Relaxed structures: F-43m ZnSe(110) on Pmc21 AlGaN2(100) [wurtzite (11-20)]

4 cells of ZnSe(110) on 3 of AlGaN2(100), with [001] along [010]; the film is strained by −3.7% and −4.4% in the plane and +3.2% along its normal. The learned potential PET-MAD placed the film on the substrate, for up to three pairs of terminations. DFT then relaxed up to 6 Å on each side of the interface, with the rest of the substrate held and the rest of the film rigid, and the same atoms of each slab alone.

The strained slab of F-43m ZnSe(110) alone (40 Se and 40 Zn atoms), relaxed in r2SCAN+rVV10:
80
Lattice="0 5.4351 0 -15.2632 0 0 0 0 32" pbc="T T F"
Se -11.667 0.29 6.525
Se -7.851 0.29 6.525
Se -4.035 0.29 6.526
Se -0.22 0.29 6.525
Zn -13.576 4.556 7.21
Zn -9.76 4.556 7.21
Zn -5.944 4.557 7.211
Zn -2.129 4.556 7.21
Zn -11.662 1.395 8.681
Zn -7.846 1.395 8.682
Zn -4.031 1.395 8.682
Zn -0.214 1.395 8.682
Se -13.57 2.852 8.846
Se -9.754 2.851 8.845
Se -5.939 2.851 8.846
Se -2.123 2.852 8.846
Se -11.659 0.168 10.822
Se -7.844 0.168 10.822
Se -4.029 0.168 10.822
Se -0.212 0.169 10.822
Zn -13.567 4.159 10.889
Zn -9.751 4.158 10.889
Zn -5.935 4.159 10.889
Zn -2.119 4.159 10.889
Zn -11.659 1.418 12.91
Zn -7.844 1.418 12.91
Zn -4.028 1.418 12.91
Zn -0.212 1.418 12.91
Se -13.567 2.856 12.91
Se -9.751 2.856 12.91
Se -5.935 2.856 12.91
Se -2.12 2.856 12.91
Se -11.659 0.138 14.971
Se -7.843 0.138 14.971
Se -4.027 0.138 14.971
Se -0.212 0.138 14.971
Zn -13.567 4.135 14.97
Zn -9.752 4.135 14.97
Zn -5.936 4.135 14.97
Zn -2.12 4.135 14.97
Zn -11.659 1.418 17.031
Zn -7.844 1.418 17.031
Zn -4.028 1.418 17.031
Zn -0.212 1.418 17.031
Se -13.567 2.856 17.031
Se -9.751 2.856 17.031
Se -5.935 2.856 17.031
Se -2.12 2.856 17.031
Se -11.659 0.138 19.092
Se -7.843 0.138 19.092
Se -4.027 0.138 19.092
Se -0.212 0.138 19.092
Zn -13.567 4.135 19.091
Zn -9.752 4.135 19.091
Zn -5.936 4.135 19.091
Zn -2.12 4.135 19.091
Zn -11.659 1.438 21.112
Zn -7.843 1.438 21.112
Zn -4.027 1.438 21.112
Zn -0.211 1.438 21.112
Se -13.567 2.884 21.179
Se -9.752 2.884 21.179
Se -5.936 2.884 21.179
Se -2.12 2.884 21.179
Se -11.662 0.13 23.155
Se -7.847 0.13 23.155
Se -4.031 0.13 23.155
Se -0.215 0.13 23.155
Zn -13.57 4.108 23.319
Zn -9.754 4.108 23.319
Zn -5.938 4.108 23.319
Zn -2.123 4.108 23.319
Zn -11.668 1.833 24.79
Zn -7.852 1.833 24.79
Zn -4.037 1.833 24.79
Zn -0.221 1.833 24.79
Se -13.575 3.003 25.475
Se -9.759 3.003 25.475
Se -5.943 3.003 25.475
Se -2.127 3.003 25.475

The interface (36 Al, 36 Ga, 72 N, 40 Se and 40 Zn atoms), relaxed in r2SCAN+rVV10:
224
Lattice="0 5.4351 0 -15.2632 0 0 0 0 51.2" pbc="T T F"
N -12.029 1.844 6.613
N -6.941 1.844 6.613
N -1.853 1.844 6.613
N -14.574 3.591 6.613
N -9.486 3.591 6.613
N -4.398 3.591 6.613
Al -10.269 1.993 6.824
Al -5.181 1.993 6.824
Al -0.094 1.993 6.824
Al -12.814 3.441 6.828
Al -7.726 3.441 6.828
Al -2.639 3.441 6.828
Ga -12.71 0.9 8.129
Ga -7.622 0.9 8.129
Ga -2.534 0.9 8.129
Ga -15.253 4.534 8.13
Ga -10.166 4.534 8.13
Ga -5.078 4.534 8.13
N -14.666 0.937 8.181
N -9.578 0.937 8.181
N -4.49 0.937 8.181
N -12.123 4.497 8.182
N -7.035 4.497 8.182
N -1.947 4.497 8.182
N -12.069 1.841 9.747
N -6.981 1.841 9.747
N -1.893 1.841 9.747
N -14.613 3.593 9.747
N -9.526 3.593 9.747
N -4.438 3.593 9.747
Al -15.261 1.819 9.771
Al -10.173 1.819 9.771
Al -5.085 1.819 9.771
Al -12.718 3.615 9.772
Al -7.63 3.615 9.772
Al -2.542 3.615 9.772
N -14.675 0.94 11.324
Ga -12.716 0.913 11.321
N -9.587 0.94 11.324
Ga -7.629 0.913 11.321
N -4.5 0.94 11.324
Ga -2.541 0.913 11.321
Ga -15.26 4.521 11.321
N -12.131 4.494 11.325
Ga -10.172 4.521 11.321
N -7.043 4.494 11.325
Ga -5.084 4.521 11.321
N -1.956 4.494 11.325
Al -10.176 1.816 12.89
Al -5.088 1.816 12.89
Al 0 1.816 12.89
N -12.064 1.854 12.89
N -6.976 1.854 12.89
N -1.889 1.854 12.89
N -14.608 3.581 12.89
Al -12.72 3.619 12.89
N -9.52 3.581 12.89
Al -7.632 3.619 12.89
N -4.433 3.581 12.89
Al -2.544 3.619 12.89
N -14.683 0.944 14.46
Ga -12.722 0.915 14.46
N -9.595 0.944 14.46
Ga -7.634 0.915 14.46
N -4.507 0.944 14.46
Ga -2.546 0.915 14.46
N -12.139 4.491 14.46
Ga -10.178 4.52 14.46
N -7.051 4.491 14.46
Ga -5.09 4.52 14.46
N -1.963 4.491 14.46
Ga -0.002 4.52 14.46
Al -10.176 1.816 16.031
Al -5.088 1.816 16.031
Al 0 1.816 16.031
N -12.064 1.854 16.031
N -6.976 1.854 16.031
N -1.889 1.854 16.031
N -14.608 3.581 16.031
Al -12.72 3.619 16.031
N -9.52 3.581 16.031
Al -7.632 3.619 16.031
N -4.433 3.581 16.031
Al -2.544 3.619 16.031
N -14.683 0.944 17.602
Ga -12.722 0.915 17.602
N -9.595 0.944 17.602
Ga -7.634 0.915 17.602
N -4.507 0.944 17.602
Ga -2.546 0.915 17.602
N -12.139 4.491 17.602
Ga -10.178 4.52 17.602
N -7.051 4.491 17.602
Ga -5.09 4.52 17.602
N -1.963 4.491 17.602
Ga -0.002 4.52 17.602
Al -10.172 1.816 19.181
Al -5.086 1.816 19.194
Al -0.004 1.81 19.173
N -12.062 1.854 19.166
N -6.978 1.855 19.177
N -1.895 1.859 19.16
N -14.611 3.575 19.168
Al -12.72 3.618 19.163
N -9.523 3.585 19.175
Al -7.634 3.624 19.166
N -4.442 3.588 19.186
Al -2.553 3.622 19.158
N -14.681 0.926 20.742
Ga -12.72 0.921 20.727
Ga -7.624 0.924 20.74
Ga -2.551 0.927 20.719
N -12.138 4.507 20.705
Ga -10.187 4.522 20.741
N -7.051 4.506 20.714
N -1.971 4.512 20.695
Ga -0.014 4.509 20.721
N -9.587 0.945 20.77
N -4.514 0.955 20.796
Ga -5.1 4.523 20.763
Al -15.252 1.8 22.325
Al -10.206 1.828 22.337
N -12.071 1.908 22.29
N -6.97 1.905 22.345
N -1.863 1.935 22.251
N -14.576 3.54 22.3
N -9.499 3.566 22.31
Al -12.694 3.667 22.321
Al -7.621 3.662 22.316
Al -2.564 3.67 22.294
Al -5.076 1.825 22.416
N -4.444 3.586 22.36
Ga -7.784 0.845 23.698
Ga -2.518 0.9 23.688
Ga -0.114 4.549 23.679
N -12.028 4.63 23.727
N -7.022 4.639 23.741
N -1.933 4.617 23.711
N -14.656 0.831 23.844
Ga -12.769 0.873 23.752
Ga -10.201 4.55 23.799
Ga -5.165 4.606 23.849
N -9.653 0.945 23.942
N -4.401 0.921 23.963
Zn -10.646 1.504 25.676
Zn -14.86 1.273 25.824
Se -1.59 2.534 25.836
Se -12.879 2.631 25.809
Zn -3.83 1.406 25.884
Se -9.193 3.381 25.916
Se -5.229 3.292 26.027
Zn -7.243 2.183 26.38
Se -11.116 0.286 27.836
Zn -1.571 3.946 27.799
Zn -12.843 3.996 27.827
Se -14.856 5.334 27.838
Se -3.344 0.2 27.938
Se -7.256 0.389 27.966
Zn -9.21 4.387 28.103
Zn -5.321 4.398 28.168
Zn -14.857 1.316 29.855
Zn -11.092 1.449 29.971
Zn -3.36 1.47 30
Se -12.992 2.869 29.991
Se -9.178 2.937 30.009
Se -5.304 2.911 30.034
Se -1.455 2.87 29.994
Zn -7.251 1.545 30.084
Se -14.863 0.185 32.056
Se -11.047 0.185 32.056
Se -7.231 0.185 32.056
Se -3.416 0.185 32.056
Zn -12.956 4.182 32.055
Zn -9.14 4.182 32.055
Zn -5.324 4.182 32.055
Zn -1.508 4.182 32.055
Zn -14.863 1.465 34.116
Zn -11.048 1.465 34.116
Zn -7.232 1.465 34.116
Zn -3.416 1.465 34.116
Se -12.955 2.903 34.116
Se -9.139 2.903 34.116
Se -5.324 2.903 34.116
Se -1.508 2.903 34.116
Se -14.863 0.185 36.177
Se -11.047 0.185 36.177
Se -7.231 0.185 36.177
Se -3.416 0.185 36.177
Zn -12.956 4.182 36.176
Zn -9.14 4.182 36.176
Zn -5.324 4.182 36.176
Zn -1.508 4.182 36.176
Zn -14.863 1.465 38.237
Zn -11.048 1.465 38.237
Zn -7.232 1.465 38.237
Zn -3.416 1.465 38.237
Se -12.955 2.903 38.238
Se -9.139 2.903 38.238
Se -5.324 2.903 38.238
Se -1.508 2.903 38.238
Se -14.863 0.213 40.325
Se -11.047 0.213 40.325
Se -7.232 0.213 40.325
Se -3.416 0.213 40.325
Zn -12.955 4.203 40.258
Zn -9.139 4.203 40.258
Zn -5.323 4.203 40.258
Zn -1.507 4.203 40.258
Se -12.959 2.894 42.3
Se -9.143 2.894 42.3
Se -5.327 2.894 42.3
Se -1.511 2.894 42.3
Zn -14.866 1.438 42.465
Zn -11.05 1.438 42.465
Zn -7.234 1.438 42.465
Zn -3.418 1.438 42.465
Zn -12.964 4.597 43.935
Zn -9.148 4.597 43.935
Zn -5.333 4.597 43.935
Zn -1.517 4.597 43.935
Se -14.871 0.332 44.621
Se -11.055 0.332 44.621
Se -7.239 0.332 44.621
Se -3.423 0.332 44.621
